Relaxed structures: I-42d CuInTe2(110) on P3221 SiO2(10-11)

2 cells of CuInTe2(110) on 3 of SiO2(10-11), with [1-1-1] along [2-1-1-3]; the film is strained by −3.8% and −4.6% in the plane and +3.9% along its normal. The learned potential PET-MAD placed the film on the substrate, for up to three pairs of terminations. DFT then relaxed up to 6 Å on each side of the interface, with the rest of the substrate held and the rest of the film rigid, and the same atoms of each slab alone.

The interface (22 Cu, 22 In, 108 O, 54 Si and 44 Te atoms), relaxed in r2SCAN+rVV10:
250
Lattice="2.437 6.8404 0 -12.185 6.8404 0 0 0 57.6" pbc="T T F"
O -8.968 6.982 6.917
O -4.094 6.982 6.917
O 0.78 6.982 6.917
O -6.568 5.485 7.063
O -1.694 5.485 7.063
O -9.005 12.325 7.063
Si -7.606 6.693 7.527
Si -2.732 6.693 7.527
Si 2.142 6.693 7.527
O -3.172 3.316 7.649
O -10.483 10.157 7.649
O -5.609 10.157 7.649
Si -6.869 4.304 8.107
Si -1.995 4.304 8.107
Si -9.306 11.144 8.107
O -11.675 7.887 8.261
O -6.801 7.887 8.261
O -1.927 7.887 8.261
Si -4.204 2.579 8.654
Si 0.67 2.579 8.654
O -5.615 3.442 8.671
O -0.741 3.442 8.671
Si -6.641 9.419 8.654
O -8.052 10.282 8.671
O -7.765 5.482 9.105
O -2.891 5.482 9.105
O -10.202 12.323 9.105
O -3.419 2.608 10.103
O -10.73 9.449 10.103
O -5.856 9.449 10.103
Si -8.576 5.924 10.496
Si -3.702 5.924 10.496
Si 1.172 5.924 10.496
O -8.772 7.538 10.475
O -3.898 7.538 10.475
O 0.976 7.538 10.475
O -5.158 5.261 10.697
O -0.284 5.261 10.697
O -7.595 12.101 10.697
Si -2.355 1.904 11.114
Si -9.666 8.745 11.114
Si -4.792 8.745 11.114
O -1.33 3.045 11.693
O -7.618 5.372 11.671
O -2.744 5.372 11.671
O -8.641 9.886 11.693
O -3.767 9.886 11.693
O -10.055 12.213 11.671
Si -6.179 4.657 11.819
Si -1.305 4.657 11.819
Si -8.616 11.497 11.819
O -10.51 8.105 12.329
O -5.636 8.105 12.329
O -0.762 8.105 12.329
O -5.636 5.041 13.287
O -0.762 5.041 13.287
O -8.073 11.881 13.287
Si -11.053 8.488 13.797
Si -6.179 8.488 13.797
Si -1.305 8.488 13.797
O -3.767 3.26 13.924
O 1.107 3.26 13.924
O -6.204 10.1 13.924
O -0.345 1.033 13.992
O -7.656 7.874 13.992
O -2.782 7.874 13.992
Si -4.701 4.455 14.469
Si 0.173 4.455 14.469
Si -7.138 11.295 14.469
O -10.093 7.877 14.946
O -5.219 7.877 14.946
O -0.345 7.877 14.946
O -8.641 5.65 15.014
O -3.767 5.65 15.014
O 1.107 5.65 15.014
Si -8.616 7.262 15.141
Si -3.742 7.262 15.141
Si 1.132 7.262 15.141
O -5.636 3.869 15.651
O -0.762 3.869 15.651
O -8.073 10.709 15.651
O -0.762 0.805 16.609
O -8.073 7.645 16.609
O -3.199 7.645 16.609
Si -6.179 4.253 17.119
Si -1.305 4.253 17.119
Si -8.616 11.093 17.119
O -6.204 5.864 17.246
O -1.33 5.864 17.246
O -8.641 12.705 17.246
O -2.782 3.638 17.314
O -10.093 10.478 17.314
O -5.219 10.478 17.314
Si -12.012 7.059 17.791
Si -7.138 7.059 17.791
Si -2.264 7.059 17.791
O -5.219 3.641 18.267
O -0.345 3.641 18.267
O -11.078 8.255 18.336
O -6.204 8.255 18.336
O -1.33 8.255 18.336
O -7.656 10.481 18.267
Si -3.742 3.026 18.462
Si -11.053 9.866 18.462
Si -6.179 9.866 18.462
O -8.073 6.474 18.972
O -3.199 6.474 18.972
O 1.675 6.474 18.972
O -3.199 3.41 19.93
O -10.51 10.25 19.93
O -5.636 10.25 19.93
Si -8.537 6.928 20.44
O -8.458 8.546 20.438
Si -3.714 6.809 20.472
Si 1.144 6.854 20.452
O -1.436 1.614 20.628
O -5.152 6.114 20.671
O -0.288 6.158 20.683
O -10.039 6.433 20.698
O -3.853 8.411 20.653
Si -9.416 9.719 20.986
Si -4.776 9.639 21.141
Si -2.327 2.837 21.183
O -8.505 10.953 21.464
O -7.596 6.274 21.574
O -2.706 6.264 21.617
O 2.164 6.323 21.577
O -6.247 3.965 21.687
O -1.351 3.999 21.723
Si -6.163 5.572 21.809
Si -8.554 12.538 21.772
Si -1.248 5.607 21.861
O -10.264 9.11 22.212
O -5.804 9.181 22.319
O -3.205 2.349 22.485
O -10.517 5.923 23.291
O -5.66 5.928 23.287
O -0.694 5.97 23.335
O 1.44 4.486 23.55
Si -10.374 9.768 23.676
Si -5.752 9.642 23.872
O -6.024 11.226 23.999
Si -3.314 2.728 24.069
O -3.856 4.226 24.213
Si 0.542 5.588 24.336
O -4.193 9.41 24.321
O 0.66 2.086 24.407
Si -9.383 5.659 24.394
O -8.975 9.614 24.435
O 1.416 6.946 24.543
O -8.469 6.972 24.525
Si -4.772 5.517 24.565
O -3.698 6.739 24.721
O -1.876 2.595 24.826
O -1.84 8.546 24.9
O -6.638 8.75 24.863
Si -0.669 1.555 25.083
Si -3.407 8.248 25.105
Si -8.206 8.425 25.288
O 0.126 5.045 25.754
O -7.69 12.146 25.829
O -5.636 5.375 25.891
Cu -9.126 8.233 27.339
In -6.574 4.441 27.397
Te -4.461 8.552 27.436
Te 0.337 1.548 27.483
Te -2.605 5.085 27.514
Te -9.181 5.699 27.52
In 0.014 4.305 27.626
Cu -2.477 7.41 28.394
Te -7.995 8.516 29.599
Cu -0.751 0.903 29.705
In -8.135 11.259 29.701
Cu -5.549 7.758 29.777
Te -0.749 8.438 29.811
Te 1.415 5.235 29.876
In -3.369 4.357 30.019
Te -5.968 5.29 30.016
Te 0.287 1.807 31.876
Te -4.597 8.711 31.927
In -9.245 7.852 32.045
Cu 0.451 4.324 32.055
Cu -7.023 4.383 32.167
In -2.013 7.748 32.158
Te -6.995 11.923 32.205
Te -1.978 5.007 32.32
Te -5.689 5.05 34.212
Te 1.622 5.05 34.212
In -0.796 0.969 34.367
Cu -3.262 4.381 34.372
In -5.67 7.809 34.367
Cu -8.136 11.221 34.372
Te -8.278 8.71 34.527
Te -0.967 8.71 34.527
Te -2.188 5.289 36.492
Te -7.062 12.129 36.492
Cu -9.353 7.799 36.645
Cu -2.042 7.799 36.645
In -6.888 4.389 36.653
In 0.423 4.389 36.653
Te 0.406 1.631 36.808
Te -4.468 8.471 36.808
Te -8.126 8.47 38.773
Te -0.815 8.47 38.773
Cu -0.825 0.961 38.933
In -3.233 4.389 38.928
Cu -5.699 7.801 38.933
In -8.107 11.23 38.928
Te -5.841 5.29 39.088
Te 1.47 5.29 39.088
Te 0.249 1.868 41.053
Te -4.625 8.709 41.053
Cu -6.917 4.379 41.206
Cu 0.395 4.379 41.206
In -9.325 7.809 41.214
In -2.014 7.809 41.214
Te -2.031 5.051 41.369
Te -6.905 11.891 41.369
Te -5.689 5.05 43.334
Te 1.622 5.05 43.334
In -0.796 0.969 43.489
Cu -3.262 4.381 43.494
In -5.67 7.809 43.489
Cu -8.136 11.221 43.494
Te -8.278 8.71 43.649
Te -0.967 8.71 43.649
Te -2.188 5.289 45.614
Te -7.062 12.129 45.614
In -6.881 4.418 45.755
In 0.43 4.418 45.755
Cu -9.366 7.81 45.754
Cu -2.055 7.811 45.754
Te 0.388 1.658 45.967
Te -4.486 8.498 45.967
Te -8.023 8.41 47.827
Te -0.712 8.41 47.827
In -3.232 4.31 48.03
In -8.106 11.151 48.03
Te -5.812 5.343 48.146
Te 1.5 5.343 48.146
Cu -0.602 1.083 48.311
Cu -5.476 7.924 48.311
Cu -0.05 4.083 49.634
In -9.962 7.625 49.626
In -2.651 7.625 49.626
Cu -4.924 10.924 49.634
Te -2.209 5.048 50.517
Te -7.083 11.889 50.517
Te -0.001 1.837 50.686
Te -4.875 8.678 50.686

The strained slab of I-42d CuInTe2(110) alone (22 Cu, 22 In and 44 Te atoms), relaxed in r2SCAN+rVV10:
88
Lattice="2.437 6.8404 0 -12.185 6.8404 0 0 0 38.4" pbc="T T F"
Te 0.319 1.402 7.455
Te -4.555 8.242 7.455
Te -2.241 5.114 7.609
Te -7.115 11.954 7.609
In 0.039 3.841 8.501
Cu -9.755 7.459 8.483
Cu -2.444 7.459 8.483
In -4.835 10.681 8.501
Cu -0.655 1.118 9.804
Cu -5.529 7.959 9.804
Te -8.072 8.497 9.983
Te -0.761 8.497 9.983
In -3.334 4.433 10.081
In -8.208 11.273 10.081
Te -5.903 5.412 10.312
Te 1.408 5.412 10.312
Te 0.264 1.84 12.151
Te -4.61 8.68 12.151
Cu -6.931 4.362 12.39
Cu 0.38 4.362 12.39
In -9.3 7.797 12.382
In -1.989 7.797 12.382
Te -2.054 5.039 12.511
Te -6.928 11.88 12.511
Te -5.686 5.06 14.483
Te 1.625 5.06 14.483
In -0.793 0.978 14.637
Cu -3.259 4.39 14.643
In -5.668 7.819 14.637
Cu -8.133 11.23 14.643
Te -8.276 8.72 14.798
Te -0.965 8.72 14.798
Te -2.185 5.298 16.763
Te -7.059 12.138 16.763
In -6.886 4.398 16.924
In 0.425 4.398 16.924
Cu -9.351 7.809 16.916
Cu -2.04 7.809 16.916
Te 0.409 1.64 17.079
Te -4.465 8.48 17.079
Te -8.123 8.48 19.044
Te -0.812 8.48 19.044
Cu -0.822 0.97 19.204
In -3.231 4.399 19.198
Cu -5.696 7.81 19.204
In -8.104 11.239 19.198
Te -5.839 5.299 19.359
Te 1.472 5.299 19.359
Te 0.252 1.878 21.324
Te -4.622 8.718 21.324
Cu -6.914 4.388 21.477
Cu 0.397 4.388 21.477
In -9.323 7.818 21.485
In -2.012 7.818 21.485
Te -2.028 5.06 21.64
Te -6.902 11.901 21.64
Te -5.686 5.06 23.605
Te 1.625 5.06 23.605
In -0.793 0.978 23.759
Cu -3.259 4.39 23.764
In -5.668 7.819 23.759
Cu -8.133 11.23 23.764
Te -8.276 8.72 23.92
Te -0.965 8.72 23.92
Te -2.185 5.298 25.885
Te -7.059 12.138 25.885
In -6.879 4.428 26.026
In 0.432 4.428 26.026
Cu -9.363 7.82 26.025
Cu -2.052 7.82 26.025
Te 0.39 1.667 26.238
Te -4.484 8.508 26.238
Te -8.02 8.419 28.098
Te -0.709 8.419 28.098
In -3.229 4.319 28.301
In -8.103 11.16 28.301
Te -5.809 5.353 28.417
Te 1.502 5.353 28.417
Cu -0.599 1.093 28.582
Cu -5.473 7.933 28.582
Cu -0.047 4.093 29.904
In -9.96 7.634 29.897
In -2.648 7.634 29.897
Cu -4.921 10.933 29.904
Te -2.206 5.057 30.788
Te -7.08 11.898 30.788
Te 0.001 1.846 30.957
Te -4.873 8.687 30.957

The interface (22 Cu, 22 In, 108 O, 54 Si and 44 Te atoms), relaxed in r2SCAN+rVV10:
250
Lattice="2.437 6.8404 0 -12.185 6.8404 0 0 0 60.48" pbc="T T F"
O -0.618 2.595 7.847
O -7.929 9.435 7.847
O -3.055 9.435 7.847
Si -1.241 3.105 9.14
Si -8.552 9.945 9.14
Si -3.678 9.945 9.14
O -6.097 4.836 9.339
O -1.223 4.836 9.339
O -8.534 11.677 9.339
O -2.802 2.795 9.527
O -10.113 9.635 9.527
O -5.239 9.635 9.527
Si -6.719 5.871 10.302
Si -1.845 5.871 10.302
Si -9.156 12.712 10.302
O -11.034 7.322 10.398
O -6.16 7.322 10.398
O -1.286 7.322 10.398
O -0.416 2.668 10.535
O -7.727 9.509 10.535
O -2.853 9.509 10.535
Si -3.779 2.146 10.589
Si -11.091 8.986 10.589
Si -6.216 8.986 10.589
O -8.015 5.514 11.144
O -3.141 5.514 11.144
O 1.733 5.514 11.144
O -3.243 2.411 12.096
O -10.554 9.251 12.096
O -5.68 9.251 12.096
Si -8.625 5.906 12.618
Si -3.751 5.906 12.618
Si 1.123 5.906 12.618
O -5.261 5.304 12.713
O -0.387 5.304 12.713
O -8.641 7.499 12.721
O -3.767 7.499 12.721
O 1.107 7.499 12.721
O -7.698 12.145 12.713
Si -2.279 1.862 13.247
Si -9.59 8.702 13.247
Si -4.716 8.702 13.247
O -7.673 5.252 13.734
O -2.799 5.252 13.734
O -10.11 12.092 13.734
O -1.33 3.045 13.793
O -8.641 9.886 13.793
O -3.767 9.886 13.793
Si -6.179 4.657 13.919
Si -1.305 4.657 13.919
Si -8.616 11.497 13.919
O -10.51 8.105 14.429
O -5.636 8.105 14.429
O -0.762 8.105 14.429
O -5.636 5.041 15.388
O -0.762 5.041 15.388
O -8.073 11.881 15.388
Si -11.053 8.488 15.898
Si -6.179 8.488 15.898
Si -1.305 8.488 15.898
O -3.767 3.26 16.024
O 1.107 3.26 16.024
O -6.204 10.1 16.024
O -0.345 1.033 16.093
O -7.656 7.874 16.093
O -2.782 7.874 16.093
Si -4.701 4.455 16.569
Si 0.173 4.455 16.569
Si -7.138 11.295 16.569
O -10.093 7.877 17.046
O -5.219 7.877 17.046
O -0.345 7.877 17.046
O -8.641 5.65 17.114
O -3.767 5.65 17.114
O 1.107 5.65 17.114
Si -8.616 7.262 17.241
Si -3.742 7.262 17.241
Si 1.132 7.262 17.241
O -5.636 3.869 17.751
O -0.762 3.869 17.751
O -8.073 10.709 17.751
O -0.762 0.805 18.709
O -8.073 7.645 18.709
O -3.199 7.645 18.709
Si -6.179 4.253 19.219
Si -1.305 4.253 19.219
Si -8.616 11.093 19.219
O -6.204 5.864 19.346
O -1.33 5.864 19.346
O -8.641 12.705 19.346
O -2.782 3.638 19.414
O -10.093 10.478 19.414
O -5.219 10.478 19.414
Si -12.012 7.059 19.891
Si -7.138 7.059 19.891
Si -2.264 7.059 19.891
O -5.219 3.641 20.367
O -0.345 3.641 20.367
O -11.078 8.255 20.436
O -6.204 8.255 20.436
O -1.33 8.255 20.436
O -7.656 10.481 20.367
Si -3.742 3.026 20.562
Si -11.053 9.866 20.562
Si -6.179 9.866 20.562
O -8.073 6.474 21.072
O -3.199 6.474 21.072
O 1.675 6.474 21.072
O -3.199 3.41 22.031
O -10.51 10.25 22.031
O -5.636 10.25 22.031
Si -3.711 6.866 22.546
O -1.217 1.676 22.602
Si -8.587 6.811 22.578
Si 1.224 6.898 22.575
O -3.721 8.477 22.629
O -10.001 6.078 22.811
O -5.176 6.262 22.786
O -8.767 8.406 22.766
O -0.265 6.381 22.899
Si -2.156 2.869 23.145
Si -4.663 9.663 23.173
Si -9.683 9.634 23.279
O -1.199 4.073 23.602
O -6.152 4.01 23.681
O -2.746 6.247 23.675
O -7.566 6.261 23.699
O 2.199 6.287 23.709
O -8.716 10.797 23.822
Si -6.115 5.6 23.923
Si -1.275 5.649 23.92
Si -8.57 12.392 23.961
O -5.638 9.079 24.319
O -3.007 2.343 24.401
O -10.716 9.167 24.43
O -5.55 5.847 25.418
O -0.951 5.868 25.482
O -8.03 12.694 25.463
Si -6.096 9.588 25.778
Si -3.577 2.717 25.855
O -2.714 9.216 25.853
O -5.857 11.191 25.865
Si -11.189 9.225 25.98
O -7.636 9.319 26.094
O -0.309 1.471 26.176
O -3.465 4.315 26.151
O 0.515 3.876 26.391
Si -9.181 5.582 26.426
O -8.237 6.86 26.451
Si -4.428 5.579 26.556
O -3.448 6.875 26.613
Si -0.192 5.257 26.769
O -5.154 8.838 26.846
O -10.004 8.717 26.929
O -2.784 1.845 26.954
Si -3.589 8.449 26.963
O 0.964 6.283 27.141
Si -8.427 8.335 27.134
Si -1.4 1.056 27.302
O -3.057 8.884 28.422
O -7.915 8.33 28.611
O -1.039 1.258 28.838
Te -7.379 11.922 28.866
Te -1.69 5.228 28.953
In -4.705 5.785 29.151
Cu -6.668 9.496 29.53
In -11.486 7.283 29.824
Te -10.766 9.88 29.857
Cu -1.115 3.017 30.022
Te -4.385 8.611 29.95
In -8.084 6.182 31.322
In -0.435 6.133 31.49
Te -2.929 2.133 31.575
Te -5.429 5.165 31.788
Te -7.627 8.965 31.819
Cu -2.973 9.478 31.833
Cu -9.843 10.088 32.144
Te -9.906 12.611 32.078
Cu -4.188 6.099 33.91
Te -11.234 8.96 33.905
In -1.76 2.803 34.029
Te -1.69 5.582 34.038
Te -3.967 8.643 33.99
Te -8.898 5.659 34.101
In -6.49 9.744 34.197
Cu -11.267 6.461 34.286
Te -5.348 5.591 36.189
Te 1.963 5.591 36.189
Cu -7.775 6.261 36.349
Cu -0.464 6.261 36.349
In -10.24 9.672 36.344
In -2.929 9.672 36.344
Te -2.758 1.931 36.505
Te -7.632 8.772 36.505
Te -8.849 5.353 38.47
Te -1.538 5.353 38.47
Cu -1.683 2.842 38.623
In -4.148 6.253 38.63
Cu -6.557 9.683 38.623
In -9.022 13.093 38.63
Te 0.743 2.17 38.785
Te -4.131 9.011 38.785
Te -2.911 2.171 40.75
Te -7.785 9.011 40.75
In -7.803 6.252 40.905
In -0.492 6.252 40.905
Cu -10.212 9.681 40.91
Cu -2.901 9.681 40.91
Te -5.195 5.351 41.066
Te -10.069 12.192 41.066
Te -11.286 8.773 43.031
Te -3.975 8.773 43.031
In -1.711 2.833 43.191
Cu -4.12 6.263 43.184
In -6.585 9.673 43.191
Cu -8.994 13.103 43.184
Te -9.005 5.591 43.346
Te -1.694 5.591 43.346
Te -5.348 5.591 45.311
Te 1.963 5.591 45.311
Cu -7.775 6.261 45.471
Cu -0.464 6.261 45.471
In -10.24 9.672 45.466
In -2.929 9.672 45.466
Te -2.758 1.931 45.626
Te -7.632 8.772 45.626
Te -8.849 5.353 47.592
Te -1.538 5.353 47.592
Cu -1.671 2.831 47.732
In -4.155 6.223 47.733
Cu -6.545 9.671 47.732
In -9.029 13.063 47.733
Te 0.761 2.143 47.944
Te -4.113 8.984 47.944
Te -3.014 2.231 49.804
Te -7.888 9.072 49.804
In -7.805 6.331 50.007
In -0.494 6.331 50.007
Te -5.225 5.298 50.124
Te -10.099 12.139 50.124
Cu -10.434 9.558 50.289
Cu -3.123 9.558 50.289
In -1.074 3.017 51.603
Cu -10.986 6.558 51.611
Cu -3.675 6.558 51.611
In -5.948 9.857 51.603
Te -8.828 5.593 52.495
Te -1.517 5.593 52.495
Te -11.035 8.805 52.664
Te -3.724 8.805 52.664
